Relaxed structures from a DFT study of an adlayer of BH on Mo(321)

They can include metastable forms and reference structures, such as a clean host or a free molecule. Learned potentials proposed many of the starting structures, and made any amorphous part.

A slab (BHMo66), relaxed in rev-vdW-DF2 with the first 30 atoms held:
68
Lattice="9.9571 0 0 -1.9914 11.1768 0 0 0 25" pbc="T T F"
Mo 0 0 6
Mo 7.966 1.863 6
Mo 5.974 3.726 6
Mo 3.983 5.588 6
Mo 1.991 7.451 6
Mo 0 9.314 6
Mo 2.987 0.532 6.841
Mo 0.996 2.395 6.841
Mo 8.961 4.258 6.841
Mo 6.97 6.121 6.841
Mo 4.978 7.983 6.841
Mo 2.987 9.846 6.841
Mo 5.974 1.065 7.683
Mo 3.983 2.927 7.683
Mo 1.991 4.79 7.683
Mo 0 6.653 7.683
Mo 7.966 8.516 7.683
Mo 5.974 10.379 7.683
Mo 8.961 1.597 8.525
Mo 6.97 3.46 8.525
Mo 4.978 5.322 8.525
Mo 2.987 7.185 8.525
Mo 0.996 9.048 8.525
Mo -0.996 10.911 8.525
Mo 3.983 0.266 9.366
Mo 1.991 2.129 9.366
Mo 0 3.992 9.366
Mo 7.966 5.854 9.366
Mo 5.974 7.717 9.366
Mo 3.983 9.58 9.366
Mo 6.987 0.798 10.217
Mo 5 2.648 10.221
Mo 3.009 4.511 10.218
Mo 1.011 6.376 10.211
Mo -0.989 8.242 10.182
Mo 6.986 10.104 10.221
Mo 0.037 1.311 11.071
Mo 8.006 3.173 11.078
Mo 6.017 5.029 11.072
Mo 4.027 6.898 11.069
Mo 2.029 8.75 11.066
Mo 0.038 10.626 11.066
Mo 3.022 1.826 11.918
Mo 1.027 3.7 11.922
Mo -0.954 5.573 11.904
Mo 6.999 7.44 11.903
Mo 5.024 9.308 11.89
Mo 3.018 11.136 11.923
Mo -0.033 7.999 12.686
Mo 7.978 0.54 12.78
Mo 5.994 2.38 12.774
Mo 4.018 4.234 12.785
Mo 2.058 6.081 12.763
Mo 7.973 9.86 12.76
Mo 0.968 1.068 13.484
Mo 8.928 2.961 13.491
Mo 6.976 4.816 13.495
Mo 4.965 6.674 13.483
Mo 2.931 8.484 13.537
Mo 0.951 10.375 13.535
Mo 3.959 1.55 14.229
Mo 1.955 3.432 14.233
Mo 7.92 7.201 14.225
Mo 5.936 9.032 14.212
Mo 3.947 10.879 14.233
Mo 0.065 5.411 14.285
B 1.143 7.411 14.484
H 0.843 6.834 15.579

A slab (B3H3Mo66), relaxed in rev-vdW-DF2 with the first 30 atoms held:
72
Lattice="9.9571 0 0 -1.9914 11.1768 0 0 0 25" pbc="T T F"
Mo 0 0 6
Mo 7.966 1.863 6
Mo 5.974 3.726 6
Mo 3.983 5.588 6
Mo 1.991 7.451 6
Mo 0 9.314 6
Mo 2.987 0.532 6.841
Mo 0.996 2.395 6.841
Mo 8.961 4.258 6.841
Mo 6.97 6.121 6.841
Mo 4.978 7.983 6.841
Mo 2.987 9.846 6.841
Mo 5.974 1.065 7.683
Mo 3.983 2.927 7.683
Mo 1.991 4.79 7.683
Mo 0 6.653 7.683
Mo 7.966 8.516 7.683
Mo 5.974 10.379 7.683
Mo 8.961 1.597 8.525
Mo 6.97 3.46 8.525
Mo 4.978 5.322 8.525
Mo 2.987 7.185 8.525
Mo 0.996 9.048 8.525
Mo -0.996 10.911 8.525
Mo 3.983 0.266 9.366
Mo 1.991 2.129 9.366
Mo 0 3.992 9.366
Mo 7.966 5.854 9.366
Mo 5.974 7.717 9.366
Mo 3.983 9.58 9.366
Mo 6.975 0.797 10.184
Mo 4.987 2.652 10.213
Mo 2.993 4.523 10.184
Mo 1.004 6.377 10.213
Mo -0.99 8.248 10.184
Mo 6.978 10.103 10.213
Mo 0.045 1.308 11.068
Mo 8.019 3.187 11.076
Mo 6.019 5.034 11.068
Mo 4.036 6.913 11.076
Mo 2.036 8.76 11.068
Mo 0.053 10.638 11.076
Mo 3.04 1.843 11.899
Mo 1.019 3.691 11.941
Mo -0.943 5.568 11.899
Mo 6.993 7.417 11.941
Mo 5.031 9.294 11.899
Mo 3.01 11.142 11.941
Mo 7.942 0.558 12.7
Mo 6.024 2.385 12.737
Mo 3.959 4.283 12.7
Mo 2.041 6.11 12.737
Mo -0.024 8.009 12.7
Mo 8.015 9.835 12.737
Mo 8.945 2.913 13.548
Mo 4.962 6.639 13.548
Mo 0.979 10.365 13.548
Mo 0.982 1.026 13.556
Mo 6.956 4.752 13.556
Mo 2.973 8.477 13.556
Mo 4.025 1.685 14.274
Mo 1.93 3.475 14.254
Mo 0.041 5.409 14.274
Mo 7.904 7.201 14.254
Mo 6.016 9.136 14.274
Mo 3.921 10.928 14.254
B 5.151 3.699 14.49
B 1.166 7.423 14.491
B 7.142 11.15 14.491
H 4.862 3.085 15.565
H 0.876 6.81 15.566
H 6.85 10.537 15.565

A slab (B3H3Mo66), relaxed in rev-vdW-DF2 with the first 30 atoms held:
72
Lattice="9.9571 0 0 -1.9914 11.1768 0 0 0 25" pbc="T T F"
Mo 0 0 6
Mo 7.966 1.863 6
Mo 5.974 3.726 6
Mo 3.983 5.588 6
Mo 1.991 7.451 6
Mo 0 9.314 6
Mo 2.987 0.532 6.841
Mo 0.996 2.395 6.841
Mo 8.961 4.258 6.841
Mo 6.97 6.121 6.841
Mo 4.978 7.983 6.841
Mo 2.987 9.846 6.841
Mo 5.974 1.065 7.683
Mo 3.983 2.927 7.683
Mo 1.991 4.79 7.683
Mo 0 6.653 7.683
Mo 7.966 8.516 7.683
Mo 5.974 10.379 7.683
Mo 8.961 1.597 8.525
Mo 6.97 3.46 8.525
Mo 4.978 5.322 8.525
Mo 2.987 7.185 8.525
Mo 0.996 9.048 8.525
Mo -0.996 10.911 8.525
Mo 3.983 0.266 9.366
Mo 1.991 2.129 9.366
Mo 0 3.992 9.366
Mo 7.966 5.854 9.366
Mo 5.974 7.717 9.366
Mo 3.983 9.58 9.366
Mo 6.992 0.789 10.204
Mo 5.004 2.651 10.229
Mo 3.004 4.52 10.205
Mo 1.002 6.38 10.178
Mo -0.986 8.243 10.221
Mo 6.976 10.12 10.218
Mo 0.05 1.308 11.057
Mo 8.011 3.162 11.084
Mo 6.022 5.037 11.069
Mo 4.03 6.897 11.069
Mo 2.036 8.764 11.062
Mo 0.034 10.636 11.055
Mo 3.033 1.859 11.904
Mo 1.037 3.699 11.909
Mo -0.967 5.566 11.899
Mo 7.015 7.435 11.895
Mo 3.002 11.155 11.89
Mo 5 9.3 11.951
Mo 1.961 6.135 12.67
Mo 7.971 0.553 12.768
Mo 5.988 2.365 12.779
Mo 4.041 4.248 12.765
Mo 0.012 7.994 12.756
Mo 8.01 9.829 12.778
Mo 0.998 1.068 13.537
Mo 8.961 2.973 13.527
Mo 6.955 4.804 13.492
Mo 0.991 10.37 13.46
Mo 4.947 6.609 13.55
Mo 2.957 8.469 13.55
Mo -0.05 5.335 14.218
Mo 7.942 7.157 14.232
Mo 3.906 1.612 14.256
Mo 2.067 3.561 14.294
Mo 6.035 9.086 14.264
Mo 3.782 10.879 14.307
B 3.116 5.593 14.482
B 9.319 0.032 14.617
B 7.747 0.029 15.053
H 0.343 0.524 15.29
H 2.829 5.026 15.581
H 6.901 0.592 15.786

A slab (B3H3Mo66), relaxed in rev-vdW-DF2 with the first 30 atoms held:
72
Lattice="9.9571 0 0 -1.9914 11.1768 0 0 0 25" pbc="T T F"
Mo 0 0 6
Mo 7.966 1.863 6
Mo 5.974 3.726 6
Mo 3.983 5.588 6
Mo 1.991 7.451 6
Mo 0 9.314 6
Mo 2.987 0.532 6.841
Mo 0.996 2.395 6.841
Mo 8.961 4.258 6.841
Mo 6.97 6.121 6.841
Mo 4.978 7.983 6.841
Mo 2.987 9.846 6.841
Mo 5.974 1.065 7.683
Mo 3.983 2.927 7.683
Mo 1.991 4.79 7.683
Mo 0 6.653 7.683
Mo 7.966 8.516 7.683
Mo 5.974 10.379 7.683
Mo 8.961 1.597 8.525
Mo 6.97 3.46 8.525
Mo 4.978 5.322 8.525
Mo 2.987 7.185 8.525
Mo 0.996 9.048 8.525
Mo -0.996 10.911 8.525
Mo 3.983 0.266 9.366
Mo 1.991 2.129 9.366
Mo 0 3.992 9.366
Mo 7.966 5.854 9.366
Mo 5.974 7.717 9.366
Mo 3.983 9.58 9.366
Mo 6.975 0.792 10.185
Mo 4.992 2.65 10.207
Mo 3.001 4.519 10.21
Mo 0.997 6.384 10.181
Mo -0.981 8.241 10.229
Mo 6.994 10.109 10.209
Mo 0.054 1.328 11.081
Mo 8.008 3.161 11.067
Mo 6.022 5.038 11.076
Mo 4.019 6.888 11.068
Mo 2.03 8.765 11.071
Mo 0.04 10.63 11.081
Mo 3.029 1.851 11.914
Mo 1.061 3.716 11.897
Mo -0.966 5.564 11.917
Mo 7.016 7.435 11.894
Mo 4.995 9.255 11.93
Mo 3.027 11.147 11.92
Mo 7.996 0.459 12.661
Mo 6.013 2.392 12.749
Mo 1.959 6.143 12.686
Mo 4.051 4.223 12.765
Mo 0.003 8.005 12.766
Mo 7.997 9.847 12.795
Mo 0.987 1.095 13.542
Mo 6.951 4.836 13.525
Mo 2.938 8.496 13.547
Mo 1.021 10.37 13.504
Mo 8.95 2.958 13.589
Mo 4.928 6.616 13.55
Mo 3.905 1.583 14.234
Mo -0.046 5.339 14.241
Mo 7.924 7.161 14.225
Mo 5.931 9.021 14.232
Mo 2.043 3.566 14.293
Mo 4.014 10.949 14.282
B 7.354 1.658 14.549
B 3.136 5.559 14.486
B 8.947 0.904 14.689
H 6.621 1.289 15.525
H 2.836 4.976 15.578
H 9.343 0.407 15.723

A slab (B3H3Mo66), relaxed in rev-vdW-DF2 with the first 30 atoms held:
72
Lattice="9.9571 0 0 -1.9914 11.1768 0 0 0 25" pbc="T T F"
Mo 0 0 6
Mo 7.966 1.863 6
Mo 5.974 3.726 6
Mo 3.983 5.588 6
Mo 1.991 7.451 6
Mo 0 9.314 6
Mo 2.987 0.532 6.841
Mo 0.996 2.395 6.841
Mo 8.961 4.258 6.841
Mo 6.97 6.121 6.841
Mo 4.978 7.983 6.841
Mo 2.987 9.846 6.841
Mo 5.974 1.065 7.683
Mo 3.983 2.927 7.683
Mo 1.991 4.79 7.683
Mo 0 6.653 7.683
Mo 7.966 8.516 7.683
Mo 5.974 10.379 7.683
Mo 8.961 1.597 8.525
Mo 6.97 3.46 8.525
Mo 4.978 5.322 8.525
Mo 2.987 7.185 8.525
Mo 0.996 9.048 8.525
Mo -0.996 10.911 8.525
Mo 3.983 0.266 9.366
Mo 1.991 2.129 9.366
Mo 0 3.992 9.366
Mo 7.966 5.854 9.366
Mo 5.974 7.717 9.366
Mo 3.983 9.58 9.366
Mo 6.984 0.789 10.209
Mo 5 2.654 10.22
Mo 2.997 4.519 10.209
Mo 1 6.378 10.19
Mo -0.974 8.237 10.213
Mo 6.969 10.118 10.172
Mo 0.043 1.305 11.075
Mo 8.013 3.17 11.079
Mo 6.019 5.036 11.073
Mo 4.019 6.892 11.07
Mo 2.033 8.771 11.077
Mo 0.051 10.641 11.069
Mo 3.043 1.844 11.916
Mo 1.04 3.694 11.921
Mo -0.964 5.567 11.911
Mo 7 7.427 11.896
Mo 5.014 9.288 11.924
Mo 3.036 11.155 11.906
Mo 7.978 9.799 12.648
Mo 7.993 0.539 12.743
Mo 1.956 6.146 12.688
Mo 6.01 2.378 12.786
Mo 4.05 4.233 12.766
Mo 0.013 7.995 12.78
Mo 8.966 2.98 13.535
Mo 6.958 4.795 13.498
Mo 4.93 6.622 13.547
Mo 0.984 10.384 13.534
Mo 0.982 1.055 13.596
Mo 2.984 8.5 13.564
Mo 3.951 1.592 14.236
Mo -0.038 5.322 14.243
Mo 7.919 7.18 14.21
Mo 3.917 10.866 14.23
Mo 2.042 3.552 14.294
Mo 5.986 9.11 14.292
B 3.126 5.575 14.486
B 7.34 10.981 14.55
B -1.046 10.116 14.678
H 6.62 10.647 15.541
H 2.837 4.997 15.58
H -0.758 9.622 15.747

A slab (B6H6Mo66), relaxed in rev-vdW-DF2 with the first 30 atoms held:
78
Lattice="9.9571 0 0 -1.9914 11.1768 0 0 0 25" pbc="T T F"
Mo 0 0 6
Mo 7.966 1.863 6
Mo 5.974 3.726 6
Mo 3.983 5.588 6
Mo 1.991 7.451 6
Mo 0 9.314 6
Mo 2.987 0.532 6.841
Mo 0.996 2.395 6.841
Mo 8.961 4.258 6.841
Mo 6.97 6.121 6.841
Mo 4.978 7.983 6.841
Mo 2.987 9.846 6.841
Mo 5.974 1.065 7.683
Mo 3.983 2.927 7.683
Mo 1.991 4.79 7.683
Mo 0 6.653 7.683
Mo 7.966 8.516 7.683
Mo 5.974 10.379 7.683
Mo 8.961 1.597 8.525
Mo 6.97 3.46 8.525
Mo 4.978 5.322 8.525
Mo 2.987 7.185 8.525
Mo 0.996 9.048 8.525
Mo -0.996 10.911 8.525
Mo 3.983 0.266 9.366
Mo 1.991 2.129 9.366
Mo 0 3.992 9.366
Mo 7.966 5.854 9.366
Mo 5.974 7.717 9.366
Mo 3.983 9.58 9.366
Mo 6.979 0.793 10.198
Mo 4.979 2.664 10.185
Mo 2.996 4.518 10.198
Mo 0.996 6.39 10.185
Mo -0.987 8.244 10.198
Mo 6.971 10.115 10.185
Mo 0.038 1.305 11.079
Mo 8.019 3.188 11.091
Mo 6.012 5.031 11.079
Mo 4.036 6.914 11.092
Mo 2.029 8.757 11.08
Mo 0.053 10.639 11.091
Mo 3.054 1.842 11.907
Mo 1.029 3.686 11.921
Mo -0.928 5.568 11.907
Mo 7.003 7.412 11.92
Mo 5.045 9.294 11.907
Mo 3.02 11.137 11.921
Mo 7.997 0.536 12.748
Mo 5.991 2.343 12.668
Mo 4.014 4.261 12.748
Mo 2.008 6.068 12.668
Mo 0.031 7.987 12.748
Mo 7.982 9.794 12.668
Mo 1.001 1.068 13.616
Mo 8.926 2.947 13.595
Mo 6.975 4.793 13.617
Mo 4.943 6.673 13.595
Mo 2.992 8.518 13.617
Mo 0.96 10.398 13.596
Mo 1.919 3.465 14.242
Mo 7.894 7.191 14.242
Mo 3.911 10.917 14.242
Mo 4.021 1.661 14.294
Mo 0.039 5.387 14.294
Mo 6.012 9.112 14.295
B 5.346 3.56 14.555
B 1.364 7.286 14.555
B 7.338 11.012 14.554
B 6.896 2.718 14.713
B 2.913 6.445 14.714
B -1.071 10.172 14.714
H 4.593 3.21 15.522
H 0.609 6.936 15.521
H 6.584 10.663 15.521
H 7.233 2.188 15.752
H 3.252 5.913 15.751
H -0.732 9.642 15.752

A slab (B6H6Mo66), relaxed in rev-vdW-DF2 with the first 30 atoms held:
78
Lattice="9.9571 0 0 -1.9914 11.1768 0 0 0 25" pbc="T T F"
Mo 0 0 6
Mo 7.966 1.863 6
Mo 5.974 3.726 6
Mo 3.983 5.588 6
Mo 1.991 7.451 6
Mo 0 9.314 6
Mo 2.987 0.532 6.841
Mo 0.996 2.395 6.841
Mo 8.961 4.258 6.841
Mo 6.97 6.121 6.841
Mo 4.978 7.983 6.841
Mo 2.987 9.846 6.841
Mo 5.974 1.065 7.683
Mo 3.983 2.927 7.683
Mo 1.991 4.79 7.683
Mo 0 6.653 7.683
Mo 7.966 8.516 7.683
Mo 5.974 10.379 7.683
Mo 8.961 1.597 8.525
Mo 6.97 3.46 8.525
Mo 4.978 5.322 8.525
Mo 2.987 7.185 8.525
Mo 0.996 9.048 8.525
Mo -0.996 10.911 8.525
Mo 3.983 0.266 9.366
Mo 1.991 2.129 9.366
Mo 0 3.992 9.366
Mo 7.966 5.854 9.366
Mo 5.974 7.717 9.366
Mo 3.983 9.58 9.366
Mo 6.978 0.79 10.196
Mo 4.974 2.667 10.176
Mo 2.997 4.522 10.193
Mo 0.993 6.39 10.19
Mo -0.985 8.242 10.202
Mo 6.971 10.115 10.191
Mo 0.039 1.304 11.083
Mo 8.023 3.187 11.081
Mo 6.02 5.037 11.073
Mo 4.037 6.912 11.087
Mo 2.03 8.757 11.076
Mo 0.054 10.641 11.099
Mo 3.05 1.844 11.901
Mo 1.022 3.68 11.937
Mo -0.944 5.563 11.918
Mo 7.011 7.402 11.928
Mo 5.047 9.299 11.911
Mo 3.024 11.134 11.919
Mo 5.991 2.385 12.615
Mo 3.988 4.253 12.748
Mo 2.004 6.076 12.665
Mo 7.984 9.791 12.672
Mo 7.997 0.552 12.768
Mo 0.03 7.994 12.762
Mo 1.014 1.083 13.619
Mo 8.91 2.948 13.59
Mo 6.958 4.733 13.632
Mo 4.944 6.692 13.568
Mo 2.997 8.514 13.609
Mo 0.975 10.38 13.593
Mo 7.882 7.187 14.243
Mo 4.07 1.661 14.275
Mo 1.957 3.465 14.26
Mo 0.036 5.366 14.293
Mo 6.02 9.121 14.303
Mo 3.947 10.924 14.259
B 5.294 3.518 14.553
B 1.371 7.276 14.561
B 7.356 11.004 14.56
B 6.578 2.232 14.702
B 2.929 6.458 14.71
B -1.047 10.178 14.711
H 5.754 4.516 15.23
H 0.611 6.925 15.521
H 6.603 10.66 15.531
H 7.131 1.95 15.743
H 3.282 5.918 15.737
H -0.69 9.659 15.749

A slab (B6H6Mo66), relaxed in rev-vdW-DF2 with the first 30 atoms held:
78
Lattice="9.9571 0 0 -1.9914 11.1768 0 0 0 25" pbc="T T F"
Mo 0 0 6
Mo 7.966 1.863 6
Mo 5.974 3.726 6
Mo 3.983 5.588 6
Mo 1.991 7.451 6
Mo 0 9.314 6
Mo 2.987 0.532 6.841
Mo 0.996 2.395 6.841
Mo 8.961 4.258 6.841
Mo 6.97 6.121 6.841
Mo 4.978 7.983 6.841
Mo 2.987 9.846 6.841
Mo 5.974 1.065 7.683
Mo 3.983 2.927 7.683
Mo 1.991 4.79 7.683
Mo 0 6.653 7.683
Mo 7.966 8.516 7.683
Mo 5.974 10.379 7.683
Mo 8.961 1.597 8.525
Mo 6.97 3.46 8.525
Mo 4.978 5.322 8.525
Mo 2.987 7.185 8.525
Mo 0.996 9.048 8.525
Mo -0.996 10.911 8.525
Mo 3.983 0.266 9.366
Mo 1.991 2.129 9.366
Mo 0 3.992 9.366
Mo 7.966 5.854 9.366
Mo 5.974 7.717 9.366
Mo 3.983 9.58 9.366
Mo 6.969 0.799 10.179
Mo 4.983 2.656 10.21
Mo 3.004 4.51 10.194
Mo 0.99 6.395 10.168
Mo -0.984 8.251 10.216
Mo 6.983 10.112 10.191
Mo 0.056 1.328 11.092
Mo 7.996 3.162 11.062
Mo 6.017 5.041 11.074
Mo 4.045 6.918 11.065
Mo 2.032 8.768 11.102
Mo 0.042 10.616 11.09
Mo 3.025 1.861 11.924
Mo 1.026 3.684 11.901
Mo -0.989 5.562 11.911
Mo 7.061 7.453 11.91
Mo 5.005 9.284 11.911
Mo 3.044 11.14 11.917
Mo 2.002 6.051 12.569
Mo 7.972 0.479 12.669
Mo 5.985 2.414 12.734
Mo 7.984 9.87 12.726
Mo 4.027 4.278 12.774
Mo 0.076 7.917 12.836
Mo 6.947 4.817 13.53
Mo 5.011 6.631 13.539
Mo 0.947 1.084 13.613
Mo 8.931 2.904 13.603
Mo 1.011 10.46 13.595
Mo 2.938 8.412 13.711
Mo 5.854 9.074 14.233
Mo 3.911 1.631 14.255
Mo 2.014 3.542 14.259
Mo -0.141 5.313 14.275
Mo 7.935 7.287 14.32
Mo 4.01 10.971 14.298
B 3.041 5.939 14.521
B -0.721 9.258 14.532
B 7.296 1.706 14.554
B 1.443 6.947 14.616
B 8.845 0.861 14.739
B 0.956 8.646 14.956
H 6.543 1.336 15.521
H 2.961 5.118 15.48
H -1.473 8.903 15.505
H 0.916 6.307 15.587
H 9.157 0.333 15.785
H 0.876 8.624 16.164

A slab (B9H9Mo66), relaxed in rev-vdW-DF2 with the first 30 atoms held:
84
Lattice="9.9571 0 0 -1.9914 11.1768 0 0 0 25" pbc="T T F"
Mo 0 0 6
Mo 7.966 1.863 6
Mo 5.974 3.726 6
Mo 3.983 5.588 6
Mo 1.991 7.451 6
Mo 0 9.314 6
Mo 2.987 0.532 6.841
Mo 0.996 2.395 6.841
Mo 8.961 4.258 6.841
Mo 6.97 6.121 6.841
Mo 4.978 7.983 6.841
Mo 2.987 9.846 6.841
Mo 5.974 1.065 7.683
Mo 3.983 2.927 7.683
Mo 1.991 4.79 7.683
Mo 0 6.653 7.683
Mo 7.966 8.516 7.683
Mo 5.974 10.379 7.683
Mo 8.961 1.597 8.525
Mo 6.97 3.46 8.525
Mo 4.978 5.322 8.525
Mo 2.987 7.185 8.525
Mo 0.996 9.048 8.525
Mo -0.996 10.911 8.525
Mo 3.983 0.266 9.366
Mo 1.991 2.129 9.366
Mo 0 3.992 9.366
Mo 7.966 5.854 9.366
Mo 5.974 7.717 9.366
Mo 3.983 9.58 9.366
Mo 6.971 0.815 10.174
Mo 4.997 2.672 10.246
Mo 2.989 4.516 10.201
Mo 0.993 6.372 10.183
Mo -1.006 8.255 10.166
Mo 6.977 10.109 10.177
Mo 0.066 1.339 11.069
Mo 8.019 3.193 11.123
Mo 5.997 5.039 11.075
Mo 4.01 6.89 11.06
Mo 2.032 8.781 11.069
Mo 0.033 10.618 11.057
Mo 3.053 1.837 11.913
Mo 1.078 3.724 11.947
Mo -0.974 5.541 11.917
Mo 7.009 7.441 11.898
Mo 4.998 9.292 11.895
Mo 3.02 11.154 11.896
Mo 8.001 0.443 12.594
Mo -0.03 7.926 12.63
Mo 2 6.15 12.677
Mo 7.991 9.86 12.749
Mo 6.134 2.304 12.855
Mo 4.02 4.2 12.853
Mo 1.053 1.051 13.552
Mo 6.803 4.88 13.638
Mo 4.943 6.786 13.57
Mo 2.895 8.489 13.601
Mo 0.977 10.284 13.617
Mo 8.979 2.791 13.737
Mo 3.902 1.542 14.292
Mo 1.953 3.56 14.32
Mo -0.048 5.401 14.346
Mo 7.956 7.296 14.316
Mo 5.892 9.105 14.257
Mo 3.891 10.864 14.283
B 3.175 5.609 14.505
B -0.67 9.12 14.543
B 9.064 0.53 14.584
B 7.448 1.375 14.639
B 5.272 3.365 14.688
B 0.803 8.095 14.688
B 4.821 5.027 14.955
B 7.134 3.096 15.137
B 8.289 4.378 15.211
H 2.449 5.22 15.493
H -1.418 8.82 15.534
H 6.851 0.745 15.588
H 4.751 2.635 15.627
H 7.217 11.095 15.633
H 1.048 7.569 15.758
H 9.018 4.889 16.114
H 4.806 5.021 16.168
H 6.878 2.937 16.313

A slab (B9H9Mo66), relaxed in rev-vdW-DF2 with the first 30 atoms held:
84
Lattice="9.9571 0 0 -1.9914 11.1768 0 0 0 25" pbc="T T F"
Mo 0 0 6
Mo 7.966 1.863 6
Mo 5.974 3.726 6
Mo 3.983 5.588 6
Mo 1.991 7.451 6
Mo 0 9.314 6
Mo 2.987 0.532 6.841
Mo 0.996 2.395 6.841
Mo 8.961 4.258 6.841
Mo 6.97 6.121 6.841
Mo 4.978 7.983 6.841
Mo 2.987 9.846 6.841
Mo 5.974 1.065 7.683
Mo 3.983 2.927 7.683
Mo 1.991 4.79 7.683
Mo 0 6.653 7.683
Mo 7.966 8.516 7.683
Mo 5.974 10.379 7.683
Mo 8.961 1.597 8.525
Mo 6.97 3.46 8.525
Mo 4.978 5.322 8.525
Mo 2.987 7.185 8.525
Mo 0.996 9.048 8.525
Mo -0.996 10.911 8.525
Mo 3.983 0.266 9.366
Mo 1.991 2.129 9.366
Mo 0 3.992 9.366
Mo 7.966 5.854 9.366
Mo 5.974 7.717 9.366
Mo 3.983 9.58 9.366
Mo 6.974 0.796 10.191
Mo 4.979 2.654 10.195
Mo 2.996 4.521 10.22
Mo 1.005 6.382 10.193
Mo -0.996 8.251 10.173
Mo 6.981 10.111 10.201
Mo 8.004 3.168 11.049
Mo 0.041 1.33 11.073
Mo 6.017 5.053 11.086
Mo 4.018 6.901 11.056
Mo 2.044 8.785 11.082
Mo 0.039 10.636 11.075
Mo 5.045 -0.001 11.911
Mo 3.018 1.853 11.948
Mo 1.029 3.704 11.877
Mo -0.964 5.569 11.942
Mo 7.015 7.425 11.89
Mo 5.01 9.287 11.913
Mo 0.006 7.948 12.626
Mo 8.031 0.48 12.702
Mo 6.028 2.361 12.714
Mo 7.992 9.808 12.734
Mo 4.104 4.182 12.757
Mo 2.015 6.13 12.757
Mo 6.984 4.727 13.544
Mo 0.995 0.991 13.609
Mo 8.988 2.954 13.648
Mo 4.916 6.732 13.611
Mo 2.935 8.538 13.565
Mo 1.018 10.338 13.628
Mo 1.934 3.644 14.277
Mo -0.066 5.41 14.289
Mo 5.834 9.111 14.257
Mo 4.014 10.981 14.317
Mo 3.888 1.528 14.356
Mo 7.951 7.247 14.398
B 7.303 1.725 14.537
B -0.624 9.15 14.526
B 3.348 5.393 14.557
B 0.875 8.174 14.673
B 8.939 0.999 14.849
B 5.07 4.927 14.986
B 6.304 6.131 15.199
B 2.016 1.743 15.424
H 6.573 1.347 15.522
B 0.374 2.243 15.487
H -1.352 8.794 15.511
H 2.635 5.022 15.553
H 1.158 7.64 15.729
H 8.894 0.265 15.815
H 4.983 4.21 15.956
H 7.119 6.532 16.086
H 2.953 1.329 16.164
H -0.011 2.35 16.626

A slab (B9H9Mo66), relaxed in rev-vdW-DF2 with the first 30 atoms held:
84
Lattice="9.9571 0 0 -1.9914 11.1768 0 0 0 25" pbc="T T F"
Mo 0 0 6
Mo 7.966 1.863 6
Mo 5.974 3.726 6
Mo 3.983 5.588 6
Mo 1.991 7.451 6
Mo 0 9.314 6
Mo 2.987 0.532 6.841
Mo 0.996 2.395 6.841
Mo 8.961 4.258 6.841
Mo 6.97 6.121 6.841
Mo 4.978 7.983 6.841
Mo 2.987 9.846 6.841
Mo 5.974 1.065 7.683
Mo 3.983 2.927 7.683
Mo 1.991 4.79 7.683
Mo 0 6.653 7.683
Mo 7.966 8.516 7.683
Mo 5.974 10.379 7.683
Mo 8.961 1.597 8.525
Mo 6.97 3.46 8.525
Mo 4.978 5.322 8.525
Mo 2.987 7.185 8.525
Mo 0.996 9.048 8.525
Mo -0.996 10.911 8.525
Mo 3.983 0.266 9.366
Mo 1.991 2.129 9.366
Mo 0 3.992 9.366
Mo 7.966 5.854 9.366
Mo 5.974 7.717 9.366
Mo 3.983 9.58 9.366
Mo 6.984 0.808 10.209
Mo 4.999 2.671 10.246
Mo 2.998 4.505 10.209
Mo 0.987 6.373 10.172
Mo -1.004 8.25 10.16
Mo 6.972 10.103 10.166
Mo 3.998 6.896 11.025
Mo 0.035 10.625 11.044
Mo 0.061 1.322 11.07
Mo 8.012 3.193 11.119
Mo 6 5.042 11.081
Mo 2.024 8.786 11.071
Mo 3.026 1.827 11.94
Mo 1.068 3.733 11.929
Mo -0.965 5.547 11.912
Mo 7.012 7.417 11.883
Mo 4.993 9.292 11.908
Mo 3.024 11.155 11.906
Mo -0.001 7.947 12.62
Mo 8.053 0.417 12.673
Mo 2 6.143 12.657
Mo 7.976 9.83 12.693
Mo 6.09 2.306 12.817
Mo 4.051 4.217 12.856
Mo 1.014 1.036 13.519
Mo 4.868 6.793 13.538
Mo 8.966 2.788 13.628
Mo 2.866 8.51 13.601
Mo 0.967 10.315 13.607
Mo 6.83 4.881 13.744
Mo 3.923 1.578 14.309
Mo 1.965 3.525 14.284
Mo -0.025 5.404 14.334
Mo 8.015 7.28 14.297
Mo 5.836 9.004 14.294
Mo 3.961 10.865 14.306
B 3.161 5.582 14.514
B -0.742 9.219 14.535
B 7.414 1.398 14.587
B 5.311 3.409 14.697
B 0.696 8.166 14.724
B 4.906 5.132 15.077
B 7.205 3.041 15.164
B 8.388 4.29 15.218
B 6.137 6.506 15.328
H 2.45 5.158 15.494
H -1.519 8.906 15.503
H 7.126 0.587 15.555
H 4.778 2.708 15.635
H 1.045 7.708 15.793
H -0.85 4.823 16.109
H 4.665 4.931 16.245
H 6.956 2.896 16.345
H 6.308 6.693 16.512
